Relaxed crystal structures

MgCdS2 (Pna21), relaxed in r2SCAN:
{"group": "Pna2_1", "cell": {"a": 7.076, "b": 8.163, "c": 6.62}, "sites": [["Mg", "4a", 0.0823, 0.1253, 0], ["Cd", "4a", 0.0853, 0.6245, 0.0002], ["S", "4a", 0.0766, 0.1184, 0.3696], ["S", "4a", 0.0893, 0.6318, 0.3857]]}

MgCdS2 (R-3m), relaxed in r2SCAN:
{"group": "R-3m", "cell": {"a": 3.769, "c": 18.476}, "sites": [["Cd", "3a", 0, 0, 0], ["Mg", "3b", 0, 0, 0.5], ["S", "6c", 0, 0, 0.2458]]}

MgCdS2 (R32), relaxed in r2SCAN:
{"group": "R32", "cell": {"a": 10.003, "c": 12.273}, "sites": [["Mg", "9d", 0.751, 0, 0], ["Cd", "9e", 0.2516, 0, 0.5], ["S", "9d", 0.2406, 0, 0], ["S", "9e", 0.7406, 0, 0.5]]}

Mg3Cd4S7 (P63), relaxed in r2SCAN:
{"group": "P6_3", "cell": {"a": 10.834, "c": 6.64}, "sites": [["Cd", "2b", "1/3", "2/3", 0], ["Cd", "6c", 0.7577, 0.8067, -0.0019], ["Mg", "6c", 0.9024, 0.5208, -0.0018], ["S", "2b", "1/3", "2/3", 0.3848], ["S", "6c", 0.7549, 0.8043, 0.3819], ["S", "6c", 0.91, 0.5196, 0.3668]]}

Mg3Cd2S5 (I-4m2), relaxed in r2SCAN:
{"group": "I-4m2", "cell": {"a": 4.064, "c": 28.648}, "sites": [["Mg", "2a", 0, 0, 0], ["Mg", "4e", 0, 0, 0.5963], ["Cd", "4e", 0, 0, 0.1971], ["S", "4f", 0, 0.5, 0.0482], ["S", "4f", 0, 0.5, 0.644], ["S", "2c", 0, 0.5, 0.25]]}
